Relaxed surfaces of Sc4GeN3 (P63/mmc)

Miller indices refer to the conventional cell with roughly a = 3.2 Å, c = 23.9 Å. A slab's termination, or an adsorbate's site, needn't be the most stable one. Unless it was free, the lattice is the bulk crystal's, which may come from another functional.

A (0001) slab (4 Ge, 12 N and 16 Sc atoms), relaxed in r2SCAN with the first 18 atoms held:
32
Lattice="3.2117 0 0 0 5.5628 0 0 0 36.5761" pbc="T T F"
Sc 1.606 0.927 12.156
Sc 0 3.709 12.156
N 0 0 13.415
N 1.606 2.781 13.415
Sc 0 1.854 14.674
Sc 1.606 4.636 14.674
N 1.606 0.927 16.054
N 0 3.709 16.054
Sc 0 0 17.196
Sc 1.606 2.781 17.196
Ge 0 1.854 19.38
Ge 1.606 4.636 19.38
Sc 0 0 21.565
Sc 1.606 2.781 21.565
N 1.606 0.927 22.707
N 0 3.709 22.707
Sc 0 1.854 24.087
Sc 1.606 4.636 24.087
Ge 1.606 1.047 7.283
Ge 0 2.997 7.424
Sc 0 0.026 9.543
Sc 1.606 2.756 9.716
N 1.606 4.649 10.732
N 0 1.837 10.832
N 0 0 25.334
N 1.606 2.781 25.334
Sc 1.606 0.927 26.598
Sc 0 3.709 26.598
N 0 1.854 27.984
N 1.606 4.636 27.984
Sc 0 0.001 29.124
Sc 1.606 2.782 29.124

A (10-17) slab (10 Ge, 30 N and 40 Sc atoms), relaxed in r2SCAN with the first 27 atoms held:
80
Lattice="3.2117 0 0 1.6058 30.7963 0 0 0 25.4955" pbc="T T F"
Sc 1.606 14.322 10.76
N 3.212 24.649 10.81
N 3.212 15.977 10.914
Sc 1.606 17.448 10.917
Sc 1.606 29.427 11.119
Sc 3.212 22.592 11.525
Ge 3.212 19.727 11.58
N 1.606 27.279 11.76
Ge 1.606 4.036 11.94
Sc 1.606 1.171 11.995
Sc 1.606 25.132 12.401
Sc 3.212 6.315 12.603
N 1.606 7.786 12.606
N 3.212 29.91 12.71
Sc 3.212 9.441 12.76
N 1.606 11.002 12.838
Sc 3.212 12.564 12.915
N 1.606 22.891 12.965
N 1.606 14.219 13.069
Sc 3.212 15.69 13.073
Sc 3.212 27.669 13.274
Ge 1.606 17.968 13.735
Sc 1.606 20.834 13.68
N 3.212 25.521 13.915
Ge 3.212 2.277 14.095
Sc 1.606 30.208 14.15
Sc 3.212 23.373 14.556
Sc 1.606 4.478 7.619
Ge 1.606 7.306 7.683
N 1.606 30.437 7.679
Sc 1.606 28.572 8.241
Sc 3.212 9.878 8.293
N 1.606 11.291 8.344
N 1.606 2.749 8.542
Sc 3.212 12.93 8.52
Sc 1.606 0.391 8.635
N 1.606 14.513 8.564
Sc 3.212 16.017 8.702
N 1.606 17.725 8.774
Sc 3.212 19.157 8.78
N 1.606 26.37 8.867
Ge 1.606 21.448 9.354
Sc 1.606 24.456 9.362
Ge 3.212 5.928 9.561
N 3.212 28.963 9.633
Sc 3.212 2.885 9.81
Sc 3.212 26.849 10.203
N 3.212 9.568 10.439
Sc 1.606 8.107 10.451
Sc 1.606 11.197 10.613
N 3.212 0.894 10.656
N 3.212 12.762 10.662
Sc 1.606 4.558 14.73
N 3.212 6.049 14.784
Sc 1.606 7.696 14.87
N 1.606 28.172 14.922
N 3.212 9.256 14.999
Sc 1.606 10.817 15.058
N 3.212 12.45 15.239
Sc 1.606 13.908 15.224
N 3.212 21.155 15.192
Sc 1.606 25.95 15.414
Sc 3.212 19 15.838
Ge 3.212 16.084 16.152
N 1.606 23.811 16.158
Sc 3.212 28.348 16.331
Ge 1.606 0.525 16.357
Sc 1.606 21.475 16.687
N 3.212 26.357 16.835
Sc 3.212 2.853 16.881
N 1.606 4.282 16.884
Sc 3.212 5.998 16.956
N 1.606 7.507 17.094
Sc 3.212 9.077 17.14
N 1.606 19.356 17.112
N 1.606 10.729 17.325
Sc 3.212 12.137 17.384
Sc 3.212 24.415 17.429
Ge 1.606 14.746 17.995
Sc 1.606 17.589 18.109

A (10-16) slab (10 Ge, 30 N and 40 Sc atoms), relaxed in r2SCAN with the first 32 atoms held:
80
Lattice="3.2117 0 0 0 29.1177 0 0 0 25.9236" pbc="T T F"
Sc 1.606 22.241 10.907
N 0 27.029 10.862
N 1.606 20.048 11.636
Sc 0 24.836 11.59
Ge 1.606 1.169 12.008
Sc 0 12.874 12.276
Sc 1.606 27.433 12.276
N 1.606 4.958 12.396
Sc 0 6.62 12.427
N 1.606 8.182 12.388
Sc 0 9.745 12.35
N 1.606 11.407 12.381
N 0 22.741 12.388
Sc 0 3.49 12.501
Sc 1.606 18.049 12.501
Ge 1.606 15.196 12.768
N 1.606 25.435 13.141
Sc 0 20.647 13.186
N 0 18.454 13.915
Sc 1.606 23.242 13.87
Ge 0 28.692 14.288
Sc 1.606 8.151 14.629
Sc 1.606 11.28 14.555
Sc 0 25.839 14.555
N 0 3.364 14.675
Sc 1.606 5.025 14.706
N 0 6.588 14.668
N 0 9.813 14.66
N 1.606 21.147 14.668
Sc 1.606 1.896 14.78
Sc 0 16.455 14.78
Ge 0 13.602 15.047
Ge 1.606 4.148 7.509
Sc 1.606 1.334 7.657
Sc 0 15.991 7.729
N 1.606 14.575 7.842
Sc 0 6.732 7.94
N 1.606 8.142 7.897
N 1.606 11.357 7.883
Sc 0 12.865 7.905
Sc 0 9.791 7.954
Sc 1.606 21.061 7.985
N 0 25.762 8.092
Ge 1.606 18.298 8.157
Sc 0 23.947 8.666
N 1.606 28.823 8.727
Sc 1.606 26.532 9.025
N 0 21.531 9.248
Ge 0 2.913 9.474
Sc 1.606 14.471 10.015
Sc 0 29.031 9.979
N 0 6.581 10.106
N 0 9.775 10.104
Sc 1.606 11.333 10.117
N 0 12.989 10.077
N 1.606 24.246 10.126
Sc 1.606 5.125 10.225
Sc 1.606 8.211 10.161
Sc 0 19.589 10.239
Ge 0 16.791 10.453
Sc 1.606 19.079 15.438
N 0 23.876 15.458
Sc 0 21.742 16.107
N 1.606 16.997 16.198
Ge 1.606 27.135 16.651
Sc 0 6.576 16.831
Sc 0 9.629 16.83
Sc 1.606 24.207 16.844
N 1.606 1.777 16.938
Sc 0 3.484 16.884
N 1.606 4.99 16.901
N 1.606 8.196 16.868
Sc 0 0.35 17.036
N 0 19.704 17.087
Ge 1.606 12.099 17.21
Sc 1.606 14.849 17.462
N 1.606 22.28 17.501
Sc 0 17.441 17.624
N 0 15.64 18.314
Sc 1.606 20.449 18.261

A (10-17) slab (10 Ge, 30 N and 40 Sc atoms), relaxed in r2SCAN with the first 31 atoms held:
80
Lattice="3.2117 0 0 1.6058 30.7963 0 0 0 25.2692" pbc="T T F"
Sc 3.212 28.319 10.683
N 1.606 29.79 10.686
Sc 1.606 0.649 10.84
N 1.606 21.118 10.79
N 3.212 2.21 10.917
Sc 1.606 3.772 10.995
N 3.212 14.099 11.045
N 3.212 5.427 11.149
Sc 1.606 6.898 11.152
Sc 1.606 18.877 11.354
Ge 3.212 9.176 11.815
Sc 3.212 12.042 11.76
N 1.606 16.729 11.995
Sc 3.212 21.416 12.23
Ge 3.212 24.282 12.175
Sc 1.606 14.581 12.636
Sc 1.606 26.56 12.838
N 3.212 28.031 12.841
N 3.212 19.359 12.945
Sc 1.606 29.686 12.995
N 1.606 0.452 13.073
Sc 3.212 2.013 13.15
N 1.606 12.34 13.2
N 1.606 3.668 13.304
Sc 3.212 5.139 13.307
Sc 3.212 17.118 13.509
Sc 1.606 10.283 13.915
Ge 1.606 7.418 13.97
N 3.212 14.971 14.15
Ge 1.606 22.523 14.33
Sc 1.606 19.658 14.385
Sc 3.212 15.216 7.507
Ge 3.212 12.397 7.584
Sc 3.212 24.755 7.843
N 1.606 20.019 7.929
Ge 3.212 27.569 7.898
Sc 1.606 18.17 8.392
Sc 1.606 30.118 8.54
N 1.606 0.743 8.59
N 1.606 15.741 8.744
Sc 3.212 2.378 8.761
N 1.606 3.966 8.809
N 3.212 23.043 8.783
Sc 3.212 5.474 8.937
Sc 3.212 20.738 8.909
N 1.606 7.189 9.009
Sc 3.212 8.62 8.99
Ge 1.606 10.976 9.405
Sc 1.606 13.736 9.654
N 3.212 18.378 9.846
Ge 1.606 26.178 9.779
Sc 1.606 23.168 10.049
Sc 3.212 16.315 10.488
Sc 3.212 12.851 14.767
Sc 3.212 24.795 14.958
N 1.606 26.286 15.012
N 1.606 17.632 15.138
Sc 3.212 27.928 15.095
N 1.606 29.49 15.229
Sc 1.606 0.258 15.274
N 3.212 10.714 15.367
N 3.212 1.9 15.501
Sc 1.606 3.411 15.459
Sc 1.606 15.456 15.629
Ge 3.212 5.715 16.083
Sc 3.212 8.464 16.475
N 1.606 13.347 16.455
Sc 3.212 17.859 16.545
Ge 3.212 20.789 16.574
Sc 1.606 11.045 16.823
N 3.212 15.888 17.059
Sc 1.606 23.092 17.112
N 3.212 24.522 17.114
Sc 1.606 26.215 17.182
N 3.212 27.733 17.322
N 1.606 9.196 17.377
Sc 1.606 29.264 17.36
N 1.606 0.141 17.558
Sc 3.212 1.488 17.584
Sc 3.212 14.004 17.681

A (10-19) slab (12 Ge, 36 N and 48 Sc atoms), relaxed in r2SCAN with the first 35 atoms held:
96
Lattice="3.2117 0 0 1.6058 34.5827 0 0 0 26.2722" pbc="T T F"
Sc 3.212 18.893 11.146
N 1.606 30.556 11.288
Sc 1.606 7.637 11.43
N 3.212 9.096 11.617
Sc 1.606 28.345 11.656
N 1.606 26.051 11.937
Sc 1.606 10.718 11.976
Sc 1.606 0.595 12.105
Ge 1.606 21.072 12.088
N 3.212 12.258 12.248
Ge 1.606 3.445 12.408
Sc 1.606 23.921 12.39
Sc 1.606 13.798 12.519
N 3.212 33.048 12.558
Sc 3.212 30.754 12.839
N 3.212 15.421 12.878
Sc 1.606 16.88 13.065
N 3.212 28.543 13.207
Sc 3.212 5.623 13.349
N 1.606 7.082 13.536
Sc 3.212 26.332 13.575
Sc 3.212 8.705 13.895
N 3.212 24.038 13.856
Ge 3.212 19.058 14.007
Sc 1.606 33.164 14.025
N 1.606 10.245 14.167
Ge 3.212 1.431 14.327
Sc 3.212 21.908 14.309
Sc 3.212 11.785 14.438
N 1.606 31.034 14.477
N 1.606 13.408 14.797
Sc 1.606 28.74 14.758
Sc 3.212 14.867 14.984
N 1.606 26.53 15.126
Sc 1.606 3.61 15.268
Sc 1.606 11.797 7.625
N 1.606 34.178 7.616
N 3.212 13.129 7.838
Sc 1.606 32.258 7.943
Sc 1.606 4.435 8.233
Sc 1.606 14.762 8.237
Ge 1.606 24.639 8.316
N 1.606 29.99 8.293
N 3.212 16.283 8.463
Sc 1.606 28.032 8.537
Ge 1.606 7.227 8.576
Sc 1.606 0.234 8.65
Sc 1.606 17.771 8.778
N 1.606 2.576 8.869
N 3.212 19.463 9.065
Sc 1.606 20.898 9.216
N 3.212 32.48 9.372
Sc 3.212 9.595 9.493
N 1.606 11.093 9.637
Sc 3.212 30.311 9.69
Ge 3.212 23.149 9.99
N 3.212 28.026 9.955
Sc 3.212 2.549 10.148
Sc 3.212 12.719 10.082
N 1.606 14.265 10.324
Ge 3.212 5.548 10.364
Sc 3.212 25.918 10.461
Sc 3.212 15.803 10.647
N 3.212 0.47 10.733
N 1.606 17.424 10.93
Sc 1.606 32.797 10.892
N 3.212 5.081 15.488
Sc 1.606 24.308 15.489
Sc 1.606 6.7 15.767
N 1.606 22.045 15.857
Sc 3.212 31.133 15.96
N 3.212 8.242 16.091
Ge 1.606 16.934 16.109
Sc 1.606 19.837 16.224
Sc 1.606 9.788 16.334
N 3.212 29.016 16.454
Ge 3.212 33.862 16.561
Sc 3.212 26.782 16.659
N 3.212 11.42 16.781
Sc 1.606 12.919 16.929
N 3.212 24.551 17.146
Sc 3.212 1.616 17.181
N 1.606 3.042 17.35
Sc 3.212 22.178 17.379
N 3.212 20.021 17.532
Sc 3.212 4.734 17.636
Ge 3.212 15.328 17.832
Sc 1.606 29.057 17.867
N 1.606 6.224 17.952
N 1.606 27.011 18.127
Sc 3.212 7.743 18.177
Ge 1.606 32.197 18.166
Sc 3.212 18.125 18.261
Sc 1.606 25.015 18.473
N 1.606 9.377 18.575
Sc 3.212 10.708 18.793

A (10-18) slab (12 Ge, 36 N and 48 Sc atoms), relaxed in r2SCAN:
96
Lattice="3.2117 0 0 0 32.6259 0 0 0 26.8963" pbc="T T F"
N 0 0.075 7.315
Ge 1.606 21.113 7.757
Sc 1.606 8.122 7.857
Sc 1.606 23.953 7.885
Sc 0 30.836 7.944
N 0 9.45 8.033
Sc 1.606 0.828 8.216
Sc 1.606 11.088 8.387
N 0 12.593 8.562
N 0 28.764 8.573
Sc 1.606 14.084 8.809
Sc 0 26.752 8.857
Ge 1.606 3.6 8.985
N 0 15.746 8.966
Sc 1.606 17.166 8.993
N 0 24.318 9.199
Ge 0 19.519 9.439
N 1.606 31.296 9.364
Sc 0 5.984 9.782
N 1.606 7.491 9.883
Sc 0 22.244 9.931
Sc 1.606 29.098 9.891
Sc 0 9.126 10.292
N 1.606 26.9 10.358
N 1.606 10.675 10.49
Ge 0 2.016 10.657
Sc 0 12.229 10.774
Sc 0 31.701 10.795
Sc 1.606 24.746 10.885
N 1.606 13.859 10.988
Sc 0 15.345 11.123
N 1.606 22.471 11.366
N 0 29.564 11.555
Ge 1.606 17.578 11.735
Sc 1.606 4.121 11.79
N 0 5.593 11.905
Sc 1.606 20.354 11.89
Sc 0 27.221 11.952
Sc 1.606 7.194 12.231
N 0 25.043 12.402
N 0 8.742 12.464
Sc 1.606 10.287 12.705
Sc 0 22.845 12.944
Sc 1.606 29.761 12.944
Ge 1.606 32.614 12.942
N 0 11.923 12.997
Sc 1.606 13.404 13.183
N 0 20.561 13.361
N 1.606 27.619 13.535
Sc 0 2.149 13.713
N 1.606 3.631 13.899
Ge 0 15.566 13.955
Sc 0 18.419 13.952
Sc 1.606 25.335 13.952
Sc 0 5.267 14.191
N 1.606 6.811 14.433
N 1.606 23.137 14.494
Sc 0 8.36 14.665
Sc 1.606 20.959 14.945
N 1.606 9.961 14.991
Sc 0 27.826 15.006
Sc 0 11.433 15.106
Ge 0 30.602 15.161
N 1.606 18.615 15.341
N 0 25.708 15.53
Sc 1.606 0.209 15.774
N 0 1.695 15.908
Sc 0 23.434 16.012
Sc 1.606 3.325 16.123
Sc 1.606 16.479 16.101
Ge 1.606 13.538 16.239
N 0 4.879 16.406
N 0 21.28 16.538
Sc 1.606 6.428 16.605
N 0 8.062 17.013
Sc 0 19.081 17.006
Sc 1.606 25.936 16.965
Sc 1.606 9.569 17.115
N 0 16.884 17.533
Ge 1.606 28.661 17.457
N 1.606 23.862 17.697
Ge 0 11.954 17.911
Sc 0 31.013 17.903
N 1.606 32.434 17.93
Sc 1.606 21.427 18.04
Sc 0 1.47 18.087
N 1.606 2.961 18.334
N 1.606 19.416 18.324
Sc 0 4.466 18.509
Sc 0 14.726 18.68
N 1.606 6.103 18.863
Sc 0 7.432 19.039
Sc 1.606 17.344 18.952
Sc 0 24.227 19.012
Ge 0 27.067 19.14
N 1.606 15.478 19.581

A (10-16) slab (10 Ge, 30 N and 40 Sc atoms), relaxed in r2SCAN:
80
Lattice="3.2117 0 0 0 29.1177 0 0 0 25.6129" pbc="T T F"
Sc 1.606 0.328 7.645
N 0 24.704 7.8
Sc 0 3.069 7.911
Ge 0 5.827 7.867
Sc 1.606 17.524 8.092
Sc 1.606 8.375 8.339
N 0 9.779 8.323
N 0 16.125 8.26
Sc 1.606 11.415 8.411
N 0 12.962 8.358
Sc 1.606 14.454 8.373
Sc 0 22.906 8.361
N 1.606 27.722 8.512
Ge 0 19.82 8.614
Sc 1.606 25.524 8.741
N 0 1.164 8.951
Ge 1.606 4.543 9.78
N 1.606 23.199 9.783
Sc 0 28.021 9.831
Sc 1.606 1.64 10.415
N 1.606 8.198 10.501
Sc 0 16.084 10.467
Sc 0 6.747 10.592
Sc 0 9.831 10.589
N 1.606 11.392 10.562
Sc 0 12.954 10.601
N 1.606 14.605 10.561
Sc 1.606 21.252 10.6
Ge 1.606 18.457 10.695
N 0 25.997 10.654
Sc 0 23.909 11.263
N 1.606 28.742 11.397
N 0 21.603 11.995
Sc 1.606 26.444 12.033
Ge 0 2.788 12.425
N 0 6.55 12.75
Sc 1.606 5.048 12.803
Sc 1.606 8.209 12.808
N 0 9.777 12.806
Sc 1.606 11.344 12.805
Sc 1.606 14.505 12.81
N 1.606 24.335 12.806
Sc 0 29.101 12.762
N 0 13.004 12.863
Sc 0 19.57 12.851
Ge 0 16.765 13.188
Sc 1.606 22.227 13.58
N 0 27.067 13.618
N 1.606 19.929 14.215
Sc 0 24.762 14.35
Ge 1.606 1.097 14.918
Sc 0 6.599 15.012
Sc 0 9.722 15.024
Sc 0 12.806 15.021
N 0 22.674 14.959
Sc 1.606 27.418 15.013
Sc 0 3.47 15.146
N 1.606 4.948 15.052
N 1.606 8.162 15.051
N 1.606 11.355 15.112
Sc 1.606 17.913 15.198
Ge 1.606 15.011 15.833
Sc 0 20.65 15.782
N 1.606 25.471 15.829
N 0 18.389 16.662
Sc 1.606 23.147 16.872
Ge 0 28.851 16.999
N 1.606 20.949 17.101
Sc 1.606 5.1 17.24
Sc 1.606 8.138 17.202
N 0 6.591 17.255
N 0 9.774 17.29
Sc 1.606 11.178 17.274
Sc 0 25.765 17.252
N 0 3.428 17.353
Sc 1.606 2.03 17.521
Ge 0 13.726 17.746
Sc 0 16.485 17.702
N 0 23.967 17.813
Sc 1.606 19.225 17.968

A (1 0 -1 11) slab (12 Ge, 36 N and 48 Sc atoms), relaxed in r2SCAN with the first 35 atoms held:
96
Lattice="3.2117 0 0 1.6058 38.7995 0 0 0 25.1702" pbc="T T F"
Sc 3.212 5.012 10.896
Sc 1.606 13.229 10.878
Sc 1.606 36.738 10.871
N 1.606 34.574 11.111
N 1.606 6.445 11.226
Ge 1.606 20.509 11.168
Sc 1.606 32.263 11.163
N 1.606 30.027 11.311
N 3.212 14.808 11.396
Ge 3.212 0.744 11.453
N 1.606 25.48 11.511
Sc 1.606 27.79 11.459
Sc 3.212 8.025 11.744
Sc 1.606 16.242 11.726
Sc 1.606 23.315 11.751
N 1.606 9.53 12.166
Sc 1.606 2.819 12.606
Sc 3.212 11.035 12.589
Sc 3.212 34.545 12.581
N 3.212 32.38 12.821
N 3.212 4.252 12.936
Ge 3.212 18.316 12.879
Sc 3.212 30.07 12.874
N 3.212 27.833 13.021
N 1.606 12.615 13.106
N 3.212 23.286 13.222
Sc 3.212 25.597 13.169
Ge 3.212 37.35 13.164
Sc 3.212 14.048 13.437
Sc 1.606 5.832 13.454
Sc 3.212 21.122 13.461
N 3.212 7.337 13.877
Sc 3.212 0.626 14.317
Sc 1.606 8.842 14.299
Sc 1.606 32.351 14.292
Sc 3.212 2.048 7.288
Sc 3.212 9.499 7.514
Ge 1.606 24.846 7.722
N 3.212 0.069 7.781
N 1.606 10.801 7.856
Sc 1.606 36.541 7.884
Ge 3.212 4.795 8.021
N 1.606 34.419 8.004
Sc 1.606 32.118 8.136
N 3.212 19.576 8.183
Sc 1.606 20.732 8.222
N 1.606 29.937 8.247
Sc 1.606 27.869 8.309
Sc 3.212 12.387 8.406
N 1.606 13.851 8.793
Sc 1.606 0.13 9.092
Ge 3.212 23.016 9.101
Sc 1.606 7.135 9.154
Sc 3.212 15.351 9.241
N 3.212 36.723 9.305
Sc 3.212 34.433 9.382
N 3.212 8.607 9.455
N 3.212 32.219 9.519
Ge 1.606 3.011 9.585
N 1.606 16.843 9.706
N 3.212 27.737 9.717
Sc 3.212 29.991 9.688
Sc 3.212 18.385 9.753
Sc 3.212 25.581 10.026
Sc 1.606 10.186 10.052
N 3.212 11.712 10.443
Sc 1.606 27.883 14.647
N 1.606 30.163 14.616
N 1.606 2.069 14.679
Ge 1.606 16.037 14.764
N 1.606 25.654 14.819
N 3.212 10.455 14.876
N 1.606 21.145 15.04
Sc 1.606 23.433 14.952
Sc 3.212 3.646 15.118
Sc 1.606 11.925 15.181
Sc 1.606 18.936 15.242
Ge 1.606 34.974 15.179
N 1.606 5.161 15.664
Sc 3.212 6.704 16.002
Sc 3.212 30.022 16.013
Sc 3.212 37.224 16.004
N 3.212 27.955 16.084
Sc 3.212 25.751 16.198
Ge 3.212 14.257 16.326
N 3.212 23.455 16.33
N 1.606 38.636 16.329
N 1.606 8.296 16.453
Sc 3.212 21.323 16.451
N 3.212 18.999 16.559
Ge 3.212 33.167 16.596
Sc 1.606 1.43 16.755
Sc 3.212 9.589 16.822
Sc 3.212 17.018 17.045
N 3.212 2.932 17.263
Sc 1.606 4.295 17.623

A (1 0 -1 10) slab (12 Ge, 36 N and 48 Sc atoms), relaxed in r2SCAN with the first 35 atoms held:
96
Lattice="3.2117 0 0 0 36.6463 0 0 0 25.766" pbc="T T F"
Sc 0 1.085 11.072
N 0 10.893 11.114
Sc 1.606 19.408 11.072
N 1.606 2.532 11.335
Sc 1.606 12.341 11.377
Sc 0 30.664 11.377
N 0 28.513 11.718
Sc 0 4.134 11.778
Ge 0 33.494 11.828
Sc 0 26.207 11.878
N 1.606 5.657 12.13
N 0 23.98 12.13
Ge 0 14.467 12.432
Sc 0 21.753 12.382
Sc 0 7.18 12.482
N 0 19.448 12.542
N 1.606 8.782 12.925
Sc 0 17.297 12.883
Sc 1.606 35.62 12.883
N 0 0.421 13.146
Sc 0 10.23 13.188
Sc 1.606 28.553 13.188
N 1.606 26.402 13.529
Sc 1.606 2.023 13.589
Ge 1.606 31.383 13.639
Sc 1.606 24.096 13.689
N 0 3.546 13.941
N 1.606 21.869 13.941
Ge 1.606 12.356 14.243
Sc 1.606 19.642 14.193
Sc 1.606 5.069 14.293
N 1.606 17.337 14.353
N 0 6.671 14.736
Sc 1.606 15.186 14.694
Sc 0 33.509 14.694
Sc 0 5.392 7.486
Sc 0 34.603 7.607
N 0 15.524 7.709
N 1.606 6.706 7.774
Sc 1.606 16.687 7.774
Ge 0 0.733 8.21
N 0 32.649 8.192
Sc 0 8.316 8.257
Sc 0 30.332 8.403
N 1.606 9.783 8.576
N 0 28.219 8.622
Ge 0 18.921 8.706
Sc 0 11.291 8.949
Sc 0 25.921 8.863
N 0 23.77 9.09
Sc 1.606 3.115 9.231
N 1.606 12.812 9.313
Sc 0 14.333 9.27
Sc 0 21.697 9.257
N 0 4.601 9.47
Sc 1.606 32.771 9.499
N 1.606 30.578 9.815
Ge 1.606 35.67 9.858
Sc 1.606 6.199 9.99
Sc 1.606 28.296 9.995
N 1.606 26.09 10.241
N 0 7.74 10.323
Sc 1.606 23.876 10.521
Sc 1.606 9.254 10.72
Ge 1.606 16.389 10.722
N 1.606 21.603 10.686
Sc 1.606 8.109 14.99
Sc 0 26.402 15.032
N 1.606 34.972 14.989
N 0 24.252 15.432
Sc 0 36.575 15.354
Sc 0 21.984 15.561
N 1.606 1.47 15.838
N 0 19.768 15.833
Ge 0 29.079 15.792
Sc 0 3.065 16.111
Sc 0 17.557 16.067
Ge 0 10.133 16.28
N 0 15.27 16.261
N 1.606 4.657 16.481
Sc 1.606 31.388 16.48
Sc 0 13.065 16.576
N 0 32.816 16.738
Sc 0 6.021 16.806
Sc 1.606 24.173 16.841
N 1.606 22.117 16.999
Sc 1.606 34.431 17.09
Sc 1.606 19.926 17.209
Ge 1.606 27.319 17.285
N 1.606 17.638 17.45
N 0 35.958 17.527
Sc 1.606 15.523 17.665
Sc 1.606 0.69 17.821
Ge 1.606 8.486 17.859
N 1.606 13.201 17.882
Sc 1.606 11.269 18.518

A (1 0 -1 13) slab (14 Ge, 42 N and 56 Sc atoms), relaxed in r2SCAN with the first 41 atoms held:
112
Lattice="3.2117 0 0 1.6058 43.3213 0 0 0 25.5573" pbc="T T F"
N 1.606 15.369 10.833
Sc 1.606 17.546 10.765
Sc 3.212 29.854 10.899
N 3.212 36.643 11.088
Sc 1.606 24.596 11.348
Ge 1.606 42.345 11.312
N 1.606 31.321 11.439
Sc 1.606 38.046 11.531
Ge 1.606 20.297 11.567
N 3.212 25.998 11.791
N 3.212 3.951 12.046
Sc 3.212 32.788 11.98
Sc 3.212 1.774 12.114
Sc 3.212 6.258 12.176
N 3.212 8.499 12.205
Sc 3.212 10.74 12.235
Sc 3.212 15.225 12.297
N 3.212 13.048 12.365
Sc 1.606 27.532 12.431
N 1.606 34.322 12.62
Ge 3.212 40.023 12.844
Sc 3.212 22.274 12.88
N 3.212 28.999 12.971
Ge 3.212 17.976 13.099
Sc 3.212 35.724 13.063
N 1.606 23.677 13.322
Sc 1.606 30.467 13.511
N 1.606 1.629 13.578
Sc 3.212 42.774 13.646
Sc 1.606 3.937 13.708
N 1.606 6.178 13.737
Sc 1.606 8.419 13.767
Sc 1.606 12.903 13.829
N 1.606 10.726 13.897
Sc 3.212 25.211 13.963
N 3.212 32 14.152
Sc 1.606 19.953 14.412
Ge 1.606 37.702 14.376
N 1.606 26.678 14.503
Ge 1.606 15.654 14.631
Sc 1.606 33.403 14.595
Sc 1.606 9.046 7.508
Sc 1.606 21.925 7.498
N 1.606 11.028 7.648
Sc 1.606 13.214 7.716
N 1.606 15.459 7.736
Sc 1.606 17.583 7.778
N 1.606 19.918 7.853
Sc 3.212 34.596 7.947
Ge 3.212 3.521 8.233
Sc 1.606 29.293 8.324
N 3.212 41.665 8.266
N 1.606 35.891 8.412
Sc 1.606 42.819 8.384
Ge 1.606 24.614 8.453
N 3.212 30.556 8.8
N 3.212 8.639 8.864
Sc 3.212 6.407 9.009
Sc 3.212 37.399 9.025
Sc 3.212 10.967 9.112
N 3.212 13.166 9.1
Sc 3.212 15.378 9.133
N 3.212 17.659 9.202
Sc 3.212 19.879 9.166
Sc 1.606 32.096 9.372
Ge 1.606 1.638 9.519
N 1.606 38.811 9.558
Sc 3.212 40.366 9.741
Sc 3.212 26.844 9.787
N 3.212 33.618 9.842
Ge 3.212 22.72 9.862
N 1.606 28.285 10.198
N 1.606 6.331 10.434
Sc 1.606 35.07 10.503
Sc 1.606 4.144 10.592
Sc 1.606 8.6 10.633
N 1.606 10.834 10.715
Sc 1.606 13.073 10.771
N 3.212 21.386 14.874
Sc 3.212 28.179 15.018
N 1.606 42.67 15.238
Sc 3.212 1.636 15.309
Sc 3.212 6.089 15.348
Sc 1.606 40.458 15.265
N 3.212 3.856 15.355
Sc 3.212 10.519 15.36
Sc 1.606 22.935 15.443
N 3.212 8.343 15.501
N 1.606 29.711 15.729
N 3.212 24.395 16.103
Sc 3.212 31.179 16.145
Sc 3.212 17.639 16.212
Ge 3.212 35.318 16.215
Ge 3.212 13.038 16.421
N 1.606 19.191 16.385
Sc 1.606 25.915 16.559
N 3.212 40.308 16.552
N 1.606 1.534 16.692
Sc 1.606 3.853 16.739
Sc 3.212 38.259 16.709
Sc 3.212 42.756 16.654
N 1.606 6.032 16.8
Sc 1.606 8.092 16.893
Sc 3.212 20.612 16.919
N 3.212 27.463 17.138
Ge 1.606 33.343 17.417
N 1.606 22.118 17.538
Sc 1.606 15.182 17.561
Sc 1.606 28.712 17.597
Ge 1.606 11.169 17.729
N 3.212 16.337 17.685
Sc 3.212 23.415 17.998

A (10-10) slab (8 Ge, 24 N and 32 Sc atoms), relaxed in RPBE:
64
Lattice="3.2448 0 0 0 24.1884 0 0 0 30.8239" pbc="T T F"
Ge 0 18.141 7.734
Sc 1.622 15.89 8.531
Sc 1.622 20.392 8.531
N 0 14.805 9.42
N 0 21.477 9.42
Ge 1.622 18.141 10.251
Sc 1.622 13.47 10.468
Sc 1.622 22.812 10.468
N 0 12.212 11.272
Sc 0 15.999 11.312
Sc 0 20.283 11.312
N 0 24.071 11.272
Sc 1.622 1.145 12.194
Sc 1.622 10.949 12.194
N 1.622 14.821 12.224
N 1.622 21.461 12.224
N 0 2.559 13.012
N 0 9.535 13.012
Sc 0 13.452 13.17
Ge 0 18.141 13.153
Sc 0 22.831 13.17
Sc 1.622 3.742 13.793
Sc 1.622 8.352 13.793
N 1.622 12.131 14.02
N 1.622 24.151 14.02
Sc 1.622 15.981 14.176
Sc 1.622 20.301 14.176
Ge 0 6.047 14.657
Sc 0 1.273 14.903
Sc 0 10.821 14.903
N 0 14.8 15.056
N 0 21.482 15.056
N 1.622 2.706 15.768
N 1.622 9.388 15.768
Sc 1.622 13.368 15.92
Sc 1.622 22.915 15.92
Ge 1.622 18.141 16.167
Sc 0 3.887 16.648
Sc 0 8.207 16.648
N 0 0.037 16.804
N 0 12.057 16.804
Sc 0 15.836 17.031
Sc 0 20.446 17.031
Sc 1.622 1.357 17.654
Ge 1.622 6.047 17.671
Sc 1.622 10.737 17.654
N 1.622 14.653 17.812
N 1.622 21.629 17.812
N 0 2.727 18.6
N 0 9.367 18.6
Sc 0 13.239 18.63
Sc 0 23.044 18.63
Sc 1.622 3.905 19.512
Sc 1.622 8.189 19.512
N 1.622 0.117 19.552
N 1.622 11.977 19.552
Sc 0 1.376 20.355
Sc 0 10.718 20.355
Ge 0 6.047 20.573
N 1.622 2.711 21.404
N 1.622 9.383 21.404
Sc 0 3.796 22.293
Sc 0 8.298 22.293
Ge 1.622 6.047 23.09
